Relaxed structures: amorphous SiO2/HfO2 with an oxide layer of 50% Ge and 50% Po

Each slab has the added oxide between SiO2 below and HfO2 above. Learned potentials melted, quenched and relaxed it. DFT then relaxed only its middle, for up to 12 steps.

A slab (Ge4Hf24O112Po4Si24), relaxed in r2SCAN:
168
Lattice="10.5 0 0 0 10.5 0 0 0 29" pbc="T T F"
O 7.008 1.477 5.118
O 7.602 4.289 5.151
O 7.91 9.407 5.203
O 3.692 1.853 5.318
O 3.615 4.779 5.418
O 8.846 6.849 5.376
O 2.352 7.379 5.494
O 5.194 10.15 5.522
O 0.074 8.82 5.726
O 2.514 9.981 5.82
Si 6.789 10.482 5.762
Si 7.038 2.917 5.888
Si 9.007 8.393 5.929
Si 7.943 5.652 6.023
Si 3.836 0.393 6.072
Si 3.943 3.288 6.073
Si 2.973 6.073 6.241
Si 1.629 8.667 6.214
O 6.534 6.389 6.335
O 5.534 3.272 6.428
O 1.665 5.462 6.992
O 8.116 2.613 7.054
O 4.109 6.675 7.247
O 2.869 3.189 7.302
O 8.678 5.124 7.387
O 6.96 10.434 7.383
O 8.649 8.45 7.527
O 0.127 3.354 7.606
O 3.984 0.674 7.677
Si 5.672 6.67 7.667
Si 1.584 4.051 7.77
O 1.655 8.47 7.84
Si 9.042 3.619 7.902
Si 7.398 9.168 8.303
O 6.181 8.06 8.362
O 5.913 5.393 8.635
Si 3.828 0.751 9.261
O 1.997 4.46 9.293
Si 2.098 8.698 9.382
O 8.86 3.204 9.458
O 2.671 10.194 9.673
O 3.339 2.18 9.796
O 3.355 7.758 9.788
O 7.598 9.703 9.803
O 5.255 0.485 9.956
Si 2.258 3.241 10.319
Si 5.878 5.22 10.298
O 0.815 2.573 10.37
O 0.867 8.44 10.38
O 7.411 5.401 10.658
Si 9.794 2.931 10.762
Si 6.348 10.1 10.779
O 5.367 3.841 11.015
O 4.92 6.27 11.091
Si 4.278 7.74 11.127
O 9.191 7.236 11.174
O 5.514 8.774 11.183
O 9.452 1.559 11.571
O 9.807 4.339 11.581
O 2.86 3.835 11.7
Si 10.466 8.092 11.689
Ge 8.681 5.678 11.774
O 6.868 0.318 12.095
O 1.527 0.654 12.109
Si 4.379 3.522 12.28
Si 10.442 0.58 12.449
O 3.361 8.124 12.428
O 9.996 9.519 12.351
O 4.602 2.018 12.836
O 0.694 7.119 12.762
Po 3.253 10.235 12.906
O 7.383 3.143 13.289
O 8.327 5.817 13.461
O 1.026 3.636 13.631
Hf 6.542 1.388 13.721
O 4.318 4.396 13.692
Po 1.763 5.556 13.73
O 10.245 1.212 13.969
O 4.986 0.019 14.39
O 2.157 10.014 14.512
Si 0.168 2.667 14.634
Po 7.652 4.426 14.861
O 7.646 0.713 15.238
O 9.439 3.522 15.21
O 0.49 6.084 15.274
O 5.888 2.719 15.435
Po 3.823 3.124 15.434
O 9.927 8.981 15.598
O 2.586 4.799 15.664
O 1.185 2.12 15.789
Ge 9.765 7.27 15.945
O 3.869 8.537 15.904
O 8.21 6.492 16.001
Ge 5.028 9.848 16.021
Hf 1.089 0.123 16.118
O 5.364 6.297 16.242
O 6.537 8.991 16.351
Hf 8.291 10.022 16.673
Si 4.22 7.249 16.84
O 4.981 0.688 17.106
O 4.542 3.541 17.349
Hf 1.328 5.313 17.319
O 10.07 0.309 17.443
O 7.701 3.623 17.424
O 2.377 0.157 17.505
Hf 6.306 2.235 17.532
O 2.809 6.75 17.451
O 0.043 6.929 17.475
Hf 6.829 7.169 17.526
O 8.481 8.297 17.949
O 10.375 4.151 18.022
O 7.71 0.801 18.192
O 4.892 7.794 18.237
O 2.338 3.922 18.538
O 6.936 5.957 18.991
Ge 4.081 3.864 19.146
O 1.315 8.608 19.233
Hf 9.52 0.744 19.329
O 5.932 3.278 19.298
Hf 7.797 4.278 19.36
Hf 10.11 7.558 19.367
Hf 2.646 0.523 19.456
O 1.266 6.02 19.471
Hf 2.954 7.465 19.482
O 0.911 1.623 19.562
Hf 0.633 3.861 19.767
O 3.714 2.208 19.901
O 4.01 5.521 19.9
O 9.153 2.644 19.993
O 9.348 5.591 20.031
O 3.662 9.349 20.023
O 9.412 9.389 20.051
O 2.504 0.532 21.646
O 7.754 0.515 21.645
O 2.505 4.026 21.639
O 7.754 4.016 21.64
O 2.504 7.535 21.643
O 7.754 7.519 21.644
O 5.034 0.523 21.839
O 10.284 0.526 21.841
O 5.033 4.023 21.835
O 10.283 4.023 21.841
O 5.033 7.526 21.837
O 10.281 7.528 21.843
Hf 3.918 2.274 22.125
Hf 9.169 2.273 22.127
Hf 3.921 5.775 22.121
Hf 9.171 5.772 22.126
Hf 3.917 9.276 22.128
Hf 9.167 9.275 22.13
Hf 1.254 0.528 23.233
Hf 6.503 0.518 23.23
Hf 1.259 4.026 23.228
Hf 6.506 4.018 23.225
Hf 1.256 7.529 23.23
Hf 6.504 7.519 23.228
O 2.552 2.281 23.601
O 7.798 2.267 23.598
O 2.555 5.778 23.594
O 5.361 5.772 23.649
O 7.803 5.763 23.599
O 2.55 9.28 23.603
O 7.798 9.264 23.604
O 0.108 2.278 23.657
O 5.357 2.272 23.652
O 0.114 5.778 23.652
O 0.107 9.28 23.659
O 5.356 9.271 23.656

A slab (Ge4Hf24O112Po4Si24), relaxed in r2SCAN:
168
Lattice="10.5 0 0 0 10.5 0 0 0 29" pbc="T T F"
O 0.666 5.363 5
O 9.705 2.914 5.082
O 4.953 0.424 5.441
O 2.442 7.147 5.37
O 10.183 0.298 5.509
O 7.594 1.298 5.521
O 0.193 8.203 5.607
O 2.316 9.972 5.607
Si 10.303 4.247 5.816
O 4.221 5.457 5.849
Si 0.956 6.766 5.824
Si 9.18 1.547 5.859
O 5.508 2.968 5.976
Si 6.073 1.426 6.123
O 6.653 5.391 6.114
O 4.506 8.368 6.069
Si 0.749 9.684 6.072
Si 3.874 9.891 6.144
O 9.153 5.271 6.275
Si 3.725 6.947 6.306
Si 5.353 4.503 6.493
O 0.578 3.699 7.137
Si 7.882 5.614 7.119
O 0.909 6.389 7.423
O 9.308 1.839 7.457
O 6.154 0.969 7.689
O 0.769 9.697 7.706
O 3.804 10.355 7.708
O 7.91 7.113 7.77
O 3.369 6.848 7.902
O 5.13 4.514 8.114
Si 10.492 2.656 8.233
O 7.689 4.542 8.341
O 1.204 1.643 8.611
Si 2.011 6.292 8.609
Si 4.909 0.551 8.658
O 4.137 2.113 8.906
Si 1.085 0.082 8.986
O 2.424 4.688 9.097
Si 7.202 7.394 9.193
O 5.97 8.471 9.16
Si 6.309 4.572 9.322
O 9.945 3.233 9.627
Si 3.431 3.402 9.7
O 2.344 9.911 9.777
O 6.446 6.136 9.881
O 1.76 7.244 9.906
O 10.367 10.349 10.027
O 5.138 0.084 10.168
O 8.348 8.019 10.157
O 6.877 3.62 10.532
O 4.633 4.24 10.485
Si 2.355 8.554 10.65
Si 5.36 9.047 10.555
O 2.619 2.576 10.862
O 3.946 8.356 11.056
Si 9.642 3.513 11.207
O 9.145 5.081 11.301
Si 0.113 10.14 11.606
Si 8.074 8.504 11.668
O 6.479 8.938 11.733
O 1.257 8.88 11.88
O 8.744 2.429 11.995
O 0.562 3.535 12.03
Ge 5.814 3.917 11.958
Si 1.664 2.379 12.14
O 9.169 9.605 12.112
O 0.834 0.944 12.192
Si 8.541 5.652 12.681
O 8.16 7.248 12.675
O 5.927 2.391 12.904
O 4.578 4.825 12.983
O 7.155 4.847 13.002
Po 4.947 6.743 13.4
O 2.551 2.493 13.498
O 3 10.209 13.668
O 9.684 5.511 13.794
O 3.061 7.192 13.784
O 7.602 0.252 14.03
Po 7.717 2.297 13.963
Hf 1.841 8.763 14.221
Po 3.871 1.427 14.568
O 10.439 9.441 14.556
Si 10.461 5.475 15.212
O 0.987 4.223 15.275
O 5.661 6.786 15.272
O 0.88 6.845 15.433
Po 8.631 9.576 15.424
O 6.475 2.288 15.636
O 4.013 3.244 15.741
O 2.426 9.086 16.058
O 9.175 0.87 16.22
O 2.457 1.257 16.21
O 9.309 5.361 16.324
Hf 2.154 3.472 16.649
Ge 5.489 6.85 17.049
Hf 5.674 3.19 17.161
Hf 1.966 7.131 17.164
O 2.717 5.254 17.339
Ge 2.212 10.345 17.43
O 5.299 5.165 17.499
O 4 7.711 17.466
O 6.769 7.863 17.562
O 8.742 9.397 17.755
Ge 9.547 0.446 17.938
O 0.537 3.603 17.998
O 7.6 3.825 17.992
O 1.195 8.899 18.022
O 0.77 0.86 18.086
O 3.772 3.05 18.282
Hf 9.354 5.066 18.297
O 0.317 6.531 18.307
O 3.683 10.43 18.442
O 6.047 1.717 18.646
Hf 3.807 5.146 19.246
O 9.091 1.477 19.264
O 8.38 6.435 19.347
O 2.533 6.822 19.401
Hf 7.586 8.188 19.426
O 5.107 6.634 19.634
Hf 4.047 8.355 19.575
Hf 0.688 2.573 19.71
Hf 7.451 2.786 19.665
Hf 0.644 7.971 19.739
Hf 4.102 1.76 19.753
O 2.245 1.456 20.097
O 9.333 3.875 20.107
O 9.372 9.002 20.141
O 5.833 9.232 20.123
O 5.591 3.755 20.153
O 2.235 4.086 20.183
O 2.241 9.128 20.275
O 0.511 2.703 21.802
O 4.014 2.701 21.797
O 7.513 2.705 21.797
O 0.52 7.954 21.784
O 4.014 7.952 21.795
O 7.513 7.954 21.788
O 0.519 5.228 21.986
O 4.017 5.228 21.987
O 7.517 5.232 21.985
O 0.517 10.483 21.981
O 4.019 10.479 21.994
O 7.515 10.482 21.988
Hf 2.268 4.113 22.281
Hf 5.767 4.114 22.276
Hf 9.266 4.117 22.282
Hf 2.266 9.365 22.273
Hf 5.767 9.366 22.278
Hf 9.267 9.369 22.267
Hf 0.516 1.448 23.382
Hf 4.017 1.451 23.383
Hf 7.517 1.453 23.381
Hf 0.52 6.705 23.37
Hf 4.018 6.699 23.378
Hf 7.518 6.704 23.373
O 2.261 7.997 23.748
O 9.268 8 23.738
O 2.263 0.303 23.801
O 5.769 0.303 23.809
O 9.269 0.305 23.798
O 2.266 2.745 23.757
O 5.764 2.745 23.752
O 9.26 2.749 23.759
O 2.269 5.555 23.802
O 5.768 5.553 23.801
O 9.269 5.559 23.8
O 5.77 7.994 23.75

A slab (Ge4Hf24O112Po4Si24), relaxed in r2SCAN:
168
Lattice="10.5 0 0 0 10.5 0 0 0 30" pbc="T T F"
O 9.567 7.525 5.4
O 6.724 8.22 5.379
O 1.742 6.793 5.856
O 4.538 7.1 5.899
Si 8.147 7.855 6.168
Si 5.357 8.448 6.317
Si 0.199 6.823 6.378
O 7.968 3.675 6.548
O 10.166 5.298 6.628
Si 3.17 6.574 6.628
O 4.016 9.436 6.659
O 6.979 1.038 6.841
O 5.403 3.307 6.829
O 3.407 5.007 6.88
O 7.877 6.436 7.013
O 8.493 9.266 6.95
Si 6.842 2.643 7.176
Si 8.683 5.002 7.234
O 6.141 8.973 7.674
Si 7.304 10.127 7.662
Si 4.506 4.257 7.795
O 0.11 7.643 7.78
O 3.148 7.397 8.033
Si 3.329 9.028 8.107
O 1.824 9.548 8.357
O 5.345 5.358 8.709
O 6.963 2.756 8.786
O 3.683 3.305 8.806
O 8.854 4.557 8.807
Si 0.592 8.653 8.944
O 7.638 0.006 9.188
O 9.391 1.949 9.434
O 4.172 9.455 9.423
O 10.077 9.801 9.427
Si 8.347 3.198 9.521
Si 9.058 0.415 9.915
Si 5.09 5.861 10.241
O 0.771 7.668 10.234
Si 3.387 3.457 10.404
O 4.215 7.18 10.496
O 1.833 3.67 10.704
Si 4.617 8.709 10.79
O 4.181 4.75 10.944
O 6.529 6.08 10.919
O 8.701 7.46 10.853
O 8.059 3.444 11.056
O 10.35 5.257 11.053
O 6.221 8.687 11.118
Si 10.189 6.875 11.174
O 3.987 2.32 11.412
O 9.203 0.445 11.548
Si 7.213 7.432 11.535
Si 0.711 4.082 11.8
O 3.751 9.314 12.024
O 0 2.654 12.139
O 1.284 0.261 12.165
Si 10.394 1.072 12.487
Si 7.613 3.599 12.565
O 6.016 3.739 12.571
O 0.014 7.268 12.714
Si 4.74 2.784 12.787
Ge 2.425 9.764 13.033
O 7.329 7.322 13.124
O 1.143 4.658 13.246
O 8.333 4.83 13.288
O 7.92 2.216 13.395
O 3.173 6.46 13.397
O 5.242 1.424 13.474
O 3.806 3.631 13.815
O 10.176 0.921 14.119
Po 1.267 6.534 14.15
O 1.696 8.657 14.163
O 3.12 0.236 14.364
Ge 4.009 5.263 14.402
Hf 7.505 6.03 14.619
O 5.626 9.642 14.631
Si 4.712 0.498 14.669
O 5.589 5.785 14.86
Po 8.703 2.006 15.201
O 7.847 8.25 15.553
O 7.727 0.338 15.701
O 7.638 4.082 15.741
O 2.971 5.434 15.822
Si 6.779 9.527 15.752
O 4.795 1.153 16.112
O 8.865 6.183 16.335
Po 1.443 10.374 16.323
O 2.081 1.814 16.713
Si 8.833 7.734 16.796
O 10.271 8.475 17.017
O 9.894 3.572 17.188
O 6.132 9.236 17.156
Ge 8.309 4.295 17.374
O 4.542 3.619 17.463
O 2.95 9.687 17.512
O 0.08 0.515 17.758
Hf 3.984 1.755 17.813
Hf 3.336 5.19 17.759
O 7.377 2.976 18.179
O 8.176 8.109 18.237
Hf 0.745 2.589 18.262
O 2.399 6.985 18.368
O 1.802 4.293 18.578
O 7.969 5.325 18.815
O 5.207 0.48 18.906
O 4.914 5.668 19.029
Ge 2.897 8.569 19.02
Hf 9.858 9.247 18.998
Hf 6.497 9.285 19.09
O 8.255 10.497 19.147
O 2.321 1.623 19.224
Hf 6.126 3.93 19.421
O 4.64 8.441 19.362
O 1.385 9.425 19.555
O 4.5 2.826 19.795
O 10.274 2.124 20.011
O 9.878 7.593 20.157
Po 1.468 6.143 20.516
O 6.753 7.678 20.468
Hf 8.387 6.301 20.571
Hf 1.408 0.664 20.668
Hf 8.453 1.293 20.652
Hf 4.894 6.768 20.693
Hf 5.054 1.217 20.76
O 6.831 2.465 20.764
O 2.912 7.695 20.791
O 6.525 5.175 21.094
O 10.019 10.324 21.099
O 6.632 10.391 21.111
O 3.26 0.112 21.197
O 9.98 5.107 21.167
O 3.172 5.159 21.157
O 1.365 1.067 22.788
O 4.877 1.068 22.785
O 8.37 1.073 22.785
O 1.373 6.316 22.78
O 4.868 6.318 22.782
O 8.369 6.321 22.78
O 1.371 3.787 22.976
O 4.87 3.789 22.973
O 8.37 3.794 22.98
O 1.368 9.039 22.977
O 4.869 9.04 22.982
O 8.369 9.044 22.976
Hf 3.12 4.905 23.263
Hf 6.619 4.907 23.263
Hf 10.121 4.905 23.263
Hf 3.119 10.153 23.268
Hf 6.619 10.159 23.27
Hf 10.119 10.159 23.269
Hf 1.369 2.32 24.371
Hf 4.87 2.321 24.367
Hf 8.369 2.321 24.372
Hf 1.368 7.566 24.366
Hf 4.868 7.568 24.369
Hf 8.368 7.571 24.365
O 3.121 1.024 24.737
O 6.623 1.026 24.745
O 10.117 1.025 24.746
O 3.119 6.272 24.738
O 6.618 6.275 24.737
O 10.121 6.275 24.734
O 3.12 3.466 24.793
O 6.617 3.469 24.792
O 10.12 3.468 24.794
O 3.116 8.715 24.796
O 6.619 8.717 24.795
O 10.117 8.716 24.793

A slab (Ge4Hf24O112Po4Si24), relaxed in r2SCAN:
168
Lattice="10.5 0 0 0 10.5 0 0 0 29" pbc="T T F"
O 8.241 4.316 5.011
O 5.349 4.508 5.144
O 0.232 5.026 5.131
O 10.277 2.437 5.533
O 2.716 5.594 5.545
O 0.695 7.567 5.601
Si 9.689 3.949 5.717
Si 6.854 4.629 5.826
O 0.072 10.287 5.779
Si 1.188 6.043 5.948
O 8.18 1.117 5.973
O 2.595 9.152 5.96
Si 3.985 4.705 6.07
O 5.634 1.477 6.193
Si 9.772 1.103 6.331
O 3.477 3.138 6.308
O 6.851 6.189 6.336
Si 0.996 9.025 6.268
O 5.046 8.304 6.772
Si 7.044 1.832 6.888
Si 4.295 1.884 7.005
O 6.988 3.467 6.978
Si 3.743 9.258 7.109
O 3.729 0.395 7.323
O 9.613 4.097 7.344
O 4.532 5.652 7.32
Si 5.669 6.847 7.275
O 0.929 5.877 7.559
O 0.747 9.041 7.878
O 9.845 1.242 7.983
O 7.288 1.22 8.384
O 4.702 2.615 8.39
Si 10.188 5.199 8.383
O 3.22 8.6 8.502
O 8.946 6.193 8.667
O 6.398 7.083 8.7
Si 1.732 8.922 9.133
Si 0.126 0.957 9.388
Si 7.688 6.691 9.6
O 0.961 2.277 9.682
O 0.356 4.741 9.788
O 1.258 10.343 9.795
Si 7.84 1.486 9.902
Si 4.289 2.915 9.923
O 8.027 3.111 10.032
O 2.955 3.849 10.009
O 1.427 7.702 10.098
O 9.279 0.786 10.276
Si 1.392 3.648 10.367
O 7.902 8.005 10.537
O 5.483 3.74 10.616
O 4.06 1.49 10.671
O 7.363 5.534 10.688
Si 7.035 3.997 10.959
O 6.859 1.082 11.129
Si 1.037 7.499 11.651
O 9.96 7.208 11.81
O 1.231 3.46 11.991
Si 8.568 7.995 12.02
Si 4.077 0.933 12.195
O 1.836 6.223 12.167
O 1.274 8.996 12.336
O 8.915 9.55 12.444
O 4.487 9.902 12.457
O 7.312 3.616 12.558
O 2.586 1.194 12.745
Ge 0.016 9.993 13.037
O 0.088 1.255 13.071
O 5.047 1.901 13.12
Si 1.417 2.225 13.066
Po 7.025 1.696 13.184
O 7.773 7.255 13.221
O 9.983 5.173 13.788
Hf 1.522 5.303 13.917
O 3.658 5.619 14.213
Po 4.396 8.735 14.266
O 1.762 3.107 14.377
O 1.289 7.153 14.54
Hf 8.507 5.97 14.62
O 10.409 9.556 14.73
O 2.733 9.494 14.979
O 5.528 10.078 15.218
O 6.775 2.332 15.312
O 6.267 5.224 15.267
Si 0.359 8.117 15.365
Si 4.619 5.694 15.477
O 9.466 7.315 15.731
O 4.653 7.245 16.062
O 2.85 1.22 16.192
Ge 6.973 3.805 16.209
O 8.603 4.472 16.176
O 1.058 4.712 16.178
Hf 2.374 3.176 16.456
O 4.099 4.514 16.499
Ge 2.188 10.104 16.628
O 1.109 8.6 16.719
Po 5.27 0.569 17.134
Hf 10.236 4.562 17.75
O 3.664 9.691 17.708
O 0.942 2.811 17.833
O 6.334 3.525 17.809
O 6.215 9.392 17.824
O 1.249 0.116 18.062
O 0.639 6.404 18.08
O 5.88 6.244 18.226
O 3.425 2.952 18.29
O 8.946 2.722 18.404
O 8.674 6.147 18.355
O 3.347 6.322 18.435
Hf 4.707 7.888 18.427
Po 9.782 7.986 18.356
O 8.87 10.242 18.414
Hf 4.549 4.635 18.626
Ge 9.663 1.205 19.009
O 6.133 1.104 19.156
Hf 1.962 2.824 19.734
Hf 7.251 2.958 19.735
O 0.734 4.54 19.652
Hf 1.831 6.314 19.747
Hf 7.17 9.867 19.699
Hf 7.219 6.241 19.781
O 0.738 8.231 19.829
Hf 2.056 9.959 19.797
O 5.987 8.128 19.951
O 0.53 1.226 20.098
O 5.91 4.492 20.105
O 8.478 8.11 20.132
O 3.285 8.284 20.085
O 3.132 1.092 20.262
O 8.358 1.169 20.336
O 3.184 4.591 20.263
O 8.399 4.565 20.301
O 2.026 2.88 21.897
O 7.275 2.874 21.898
O 2.025 6.375 21.897
O 7.274 6.378 21.897
O 2.024 9.874 21.896
O 7.274 9.877 21.898
O 4.554 2.875 22.095
O 9.805 2.875 22.093
O 4.553 6.377 22.092
O 9.803 6.371 22.094
O 4.554 9.876 22.094
O 9.801 9.874 22.094
Hf 3.442 1.125 22.378
Hf 8.69 1.125 22.38
Hf 3.44 4.626 22.38
Hf 8.69 4.623 22.38
Hf 3.44 8.127 22.379
Hf 8.689 8.123 22.379
Hf 0.778 2.875 23.483
Hf 6.027 2.875 23.484
Hf 0.777 6.372 23.483
Hf 6.026 6.376 23.482
Hf 0.776 9.873 23.481
Hf 6.028 9.875 23.485
O 2.074 1.127 23.849
O 4.882 1.125 23.909
O 7.324 1.128 23.855
O 10.133 1.125 23.906
O 2.074 4.628 23.855
O 4.88 4.627 23.907
O 7.321 4.626 23.852
O 10.131 4.623 23.91
O 2.075 8.125 23.854
O 4.883 8.128 23.906
O 7.325 8.126 23.855
O 10.133 8.123 23.904

A slab (Ge4Hf24O112Po4Si24), relaxed in r2SCAN:
168
Lattice="10.5 0 0 0 10.5 0 0 0 30" pbc="T T F"
O 6.974 1.133 5.431
O 4.211 0.313 5.612
O 9.504 0.503 5.621
O 8.792 3.213 5.621
O 1.548 0.157 5.655
Si 8.408 1.641 6.02
O 10.424 8.464 6.149
Si 5.689 0.572 6.282
Si 2.854 0.858 6.327
O 9.564 5.928 6.269
Si 0.152 10.073 6.314
O 3.076 2.492 6.402
O 7.142 5.053 6.548
Si 8.686 4.574 6.566
O 6.045 9.573 6.776
Si 9.586 7.378 7.046
O 8.088 7.968 7.145
O 4.683 4.481 7.165
O 5.433 1.809 7.318
Si 4.251 2.934 7.464
Si 5.97 5.375 7.611
O 8.391 1.663 7.654
O 5.741 6.997 7.69
Si 6.633 8.383 7.689
O 2.651 0.529 7.938
O 0.215 10.229 7.95
O 0.504 2.255 7.992
O 9.149 4.119 8.06
Si 9.465 2.589 8.456
Si 1.196 0.878 8.571
O 10.138 7.206 8.579
O 2.753 3.799 8.876
O 3.826 2.789 9.004
O 6.43 4.784 9.047
O 6.766 9.087 9.131
O 1.457 5.771 9.452
Si 0.608 7.074 9.901
O 9.312 2.206 10.011
Si 2.746 5.018 9.998
O 3.976 6.066 10.075
O 1.113 0.974 10.203
Si 6.849 4.373 10.542
O 1.532 8.23 10.583
O 8.29 5.081 10.742
Si 6.721 8.845 10.715
O 6.793 2.77 10.849
O 7.995 7.894 11.05
Si 10.463 1.768 11.057
O 10.237 6.662 11.23
O 5.444 7.944 11.209
O 6.773 10.383 11.269
Si 4.828 6.454 11.407
O 2.616 4.399 11.461
Si 8.665 6.472 11.487
O 5.905 5.229 11.567
Si 6.541 1.423 11.778
O 0.385 3.132 11.791
O 9.882 0.789 12.214
O 5.003 1.533 12.216
Si 1.711 3.631 12.554
O 3.955 6.307 12.777
Po 1.257 8.689 12.797
O 2.558 2.299 12.9
O 8.413 6.299 13.036
O 3.183 9.347 13.047
O 7.516 1.54 13.089
Si 4.081 2.14 13.387
Si 8.995 1.069 13.572
O 1.466 4.509 13.849
O 4.747 3.561 13.854
Ge 4.609 5.305 14.073
O 1.437 7.242 14.136
Si 7.64 6.091 14.416
O 6.037 6.207 14.367
Si 3.153 10.102 14.545
O 9.131 10.186 14.46
O 3.983 1.02 14.553
O 1.505 10.236 14.628
O 9.536 2.107 14.693
O 8.009 4.574 14.826
O 8.097 7.371 15.277
Hf 1.58 5.638 15.463
O 3.667 5.445 15.551
O 3.79 9.245 15.729
Po 10.283 0.405 16.036
Po 7.462 3.136 16.116
O 10.418 6.231 16.358
O 1.096 3.887 16.557
Ge 9.25 7.5 16.552
O 5.836 4.118 16.78
O 10.03 9.032 16.792
Po 5.436 9.557 17.048
O 5.667 1.199 17.377
O 8.792 1.203 17.432
O 8.681 4.115 17.377
Hf 4.33 5.173 17.606
Ge 10.393 4.216 17.722
O 2.453 6.051 17.691
O 5.348 6.802 17.884
O 8.349 7.033 17.935
O 3.982 3.481 18.935
O 0.018 5.419 19.044
O 10.422 2.916 19.077
Hf 5.382 1.935 19.165
O 7.139 3.153 19.242
O 6.695 8.609 19.261
Hf 8.69 1.711 19.355
O 3.611 8.234 19.4
Hf 2.053 6.854 19.478
O 0.24 7.913 19.457
Ge 5.423 7.27 19.631
Hf 8.953 6.795 19.732
O 4.147 5.871 19.954
O 6.928 0.852 20.073
O 6.826 6.106 20.169
O 4.397 0.661 20.277
O 9.198 10.491 20.287
O 1.719 0.01 20.467
Hf 0.195 4.051 20.804
Hf 3.492 4.105 20.843
O 1.815 5.355 20.803
Hf 7.241 9.569 20.844
Hf 7.234 4.263 20.902
Hf 0.255 9.354 20.869
Hf 3.441 9.589 20.855
O 9.04 5.286 21.08
O 8.886 2.805 21.282
O 1.884 2.925 21.347
O 5.379 3.27 21.292
O 8.799 8.173 21.302
O 5.389 8.299 21.319
O 1.907 8.079 21.4
O 0.129 4.11 22.988
O 3.621 4.11 22.985
O 7.132 4.108 22.988
O 0.127 9.358 22.981
O 3.624 9.358 22.98
O 7.133 9.358 22.982
O 0.125 1.582 23.183
O 3.623 1.581 23.18
O 7.129 1.58 23.177
O 0.124 6.829 23.181
O 3.627 6.83 23.181
O 7.125 6.828 23.177
Hf 1.874 2.697 23.472
Hf 5.376 2.695 23.464
Hf 8.877 2.699 23.47
Hf 1.875 7.944 23.462
Hf 5.377 7.945 23.465
Hf 8.876 7.946 23.463
Hf 0.125 0.106 24.568
Hf 3.624 0.106 24.567
Hf 7.128 0.109 24.567
Hf 0.125 5.359 24.574
Hf 3.624 5.358 24.572
Hf 7.125 5.361 24.571
O 1.877 4.062 24.948
O 5.372 4.063 24.936
O 8.88 4.064 24.947
O 1.878 9.309 24.937
O 5.377 9.313 24.936
O 8.879 9.312 24.938
O 1.874 1.252 24.998
O 5.376 1.254 24.99
O 8.875 1.256 24.997
O 1.874 6.506 24.995
O 5.377 6.506 24.998
O 8.871 6.507 24.995
